Relaxed structures: Fm-3m ScS(100) on P63/mmc Zr(10-10)

6 cells of ScS(100) on 5 of Zr(10-10), with [01-3] along [2-423]; the film is strained by +4.1% and −1.7% in the plane and −0.1% along its normal. The learned potential PET-MAD placed the film on the substrate, for up to three pairs of terminations. DFT then relaxed up to 6 Å on each side of the interface, with the rest of the substrate held and the rest of the film rigid, and the same atoms of each slab alone.

The interface (30 S, 30 Sc and 50 Zr atoms), relaxed in r2SCAN+rVV10:
110
Lattice="-6.4726 5.1401 0 -3.2363 -10.2802 0 0 0 38.4" pbc="T T F"
Zr -6.489 -6.423 6.881
Zr -3.252 -6.423 6.881
Zr -6.489 -1.283 6.881
Zr -3.252 -1.283 6.881
Zr -6.489 3.857 6.881
Zr -8.104 -3.854 7.767
Zr -4.868 -3.854 7.767
Zr -1.632 -3.854 7.767
Zr -4.868 1.286 7.767
Zr -1.632 1.286 7.767
Zr -4.862 -6.42 9.567
Zr -8.098 -1.28 9.567
Zr -4.862 -1.28 9.567
Zr -1.626 -1.28 9.567
Zr -4.862 3.86 9.567
Zr -3.243 -8.99 10.476
Zr -6.48 -3.85 10.476
Zr -3.243 -3.85 10.476
Zr -6.48 1.29 10.476
Zr -3.243 1.29 10.476
Zr -6.473 -6.425 12.334
Zr -3.236 -6.425 12.334
Zr -6.473 -1.285 12.334
Zr -3.236 -1.285 12.334
Zr -6.473 3.855 12.334
Zr -8.091 -3.855 13.268
Zr -4.854 -3.855 13.268
Zr -1.618 -3.855 13.268
Zr -4.854 1.285 13.268
Zr -1.618 1.285 13.268
Zr -8.098 -6.394 15.109
Zr -1.606 -1.313 15.108
Zr -4.84 -6.407 15.156
Zr -8.087 -1.284 15.185
Zr -4.867 -1.299 15.151
Zr -3.218 -3.882 16.023
Zr -6.479 -3.826 16.026
Zr -3.231 1.286 15.95
Zr -3.251 -8.949 16.061
Zr -6.447 1.243 16.064
Zr -6.469 -6.411 17.77
Zr -3.251 -1.302 17.762
Zr -6.476 3.861 17.883
Zr -3.16 -6.355 18.241
Zr -6.541 -1.354 18.238
Zr -4.965 -8.829 18.703
Zr -4.734 1.116 18.707
Zr -8.289 -4.059 18.819
Zr -4.847 -3.858 18.782
Zr -1.413 -3.652 18.821
S -3.273 -7.529 20.762
S -6.415 -0.18 20.761
Sc -5.642 -6.369 20.983
Sc -4.044 -1.341 20.982
S -3.225 1.285 20.998
S -8.04 -5.402 21.141
S -1.645 -2.306 21.142
Sc -2.541 -4.964 21.233
Sc -7.148 -2.746 21.233
S -4.844 -3.854 21.271
Sc -0.837 0.178 21.261
Sc -5.612 2.396 21.261
Sc -3.245 -7.34 23.541
Sc -6.44 -0.369 23.542
Sc -3.224 1.285 23.598
S -5.646 -6.431 23.654
Sc -8.101 -5.57 23.677
Sc -4.842 -3.853 23.724
Sc -1.584 -2.136 23.678
S -4.039 -1.277 23.653
S -0.812 0.424 23.749
S -5.637 2.148 23.749
S -2.418 -4.744 23.752
S -7.267 -2.964 23.752
S -3.224 -7.281 26.293
Sc -5.652 -6.424 26.293
S -8.079 -5.568 26.293
Sc -2.415 -4.711 26.293
S -4.843 -3.854 26.293
Sc -7.27 -2.998 26.293
S -1.606 -2.141 26.293
Sc -4.033 -1.284 26.293
S -6.461 -0.427 26.293
Sc -0.797 0.429 26.293
S -3.224 1.286 26.293
Sc -5.652 2.143 26.293
S -5.652 -6.428 28.828
S -2.416 -4.715 28.828
S -7.271 -3.001 28.828
S -4.034 -1.288 28.828
S -0.798 0.425 28.828
S -5.652 2.139 28.828
Sc -3.223 -7.282 28.905
Sc -8.077 -5.568 28.905
Sc -4.841 -3.855 28.905
Sc -1.604 -2.142 28.905
Sc -6.459 -0.428 28.905
Sc -3.223 1.285 28.905
Sc -5.65 -6.426 31.285
Sc -2.414 -4.713 31.285
Sc -7.268 -2.999 31.285
Sc -4.032 -1.286 31.285
Sc -0.796 0.427 31.285
Sc -5.65 2.141 31.285
S -3.223 -7.283 31.581
S -8.077 -5.57 31.581
S -4.841 -3.856 31.581
S -1.605 -2.143 31.581
S -6.459 -0.43 31.581
S -3.223 1.284 31.581

The strained slab of Fm-3m ScS(100) alone (30 S and 30 Sc atoms), relaxed in r2SCAN+rVV10:
60
Lattice="-6.4726 5.1401 0 -3.2363 -10.2802 0 0 0 24" pbc="T T F"
S -3.214 -7.275 6.675
S -8.068 -5.562 6.675
S -4.832 -3.849 6.675
S -1.595 -2.135 6.675
S -6.45 -0.422 6.675
S -3.214 1.291 6.675
Sc -5.641 -6.419 7.001
Sc -2.405 -4.705 7.001
Sc -7.259 -2.992 7.001
Sc -4.023 -1.279 7.001
Sc -0.787 0.435 7.001
Sc -5.641 2.148 7.001
Sc -3.214 -7.275 9.349
Sc -8.069 -5.561 9.349
Sc -4.832 -3.848 9.349
Sc -1.596 -2.135 9.349
Sc -6.45 -0.421 9.349
Sc -3.214 1.292 9.349
S -5.641 -6.418 9.458
S -2.405 -4.705 9.458
S -7.26 -2.991 9.458
S -4.023 -1.278 9.458
S -0.787 0.435 9.458
S -5.641 2.149 9.458
S -3.214 -7.272 12.003
Sc -5.641 -6.415 12.003
S -8.069 -5.558 12.003
Sc -2.405 -4.702 12.003
S -4.832 -3.845 12.003
Sc -7.26 -2.988 12.003
S -1.596 -2.132 12.003
Sc -4.023 -1.275 12.003
S -6.45 -0.418 12.003
Sc -0.787 0.438 12.003
S -3.214 1.295 12.003
Sc -5.641 2.152 12.003
S -5.642 -6.419 14.538
S -2.406 -4.705 14.538
S -7.261 -2.992 14.538
S -4.024 -1.279 14.538
S -0.788 0.435 14.538
S -5.642 2.148 14.538
Sc -3.212 -7.272 14.615
Sc -8.067 -5.559 14.615
Sc -4.83 -3.846 14.615
Sc -1.594 -2.132 14.615
Sc -6.449 -0.419 14.615
Sc -3.212 1.294 14.615
Sc -5.64 -6.417 16.995
Sc -2.404 -4.703 16.995
Sc -7.258 -2.99 16.995
Sc -4.022 -1.277 16.995
Sc -0.785 0.437 16.995
Sc -5.64 2.15 16.995
S -3.213 -7.274 17.291
S -8.067 -5.56 17.291
S -4.831 -3.847 17.291
S -1.594 -2.134 17.291
S -6.449 -0.42 17.291
S -3.213 1.293 17.291
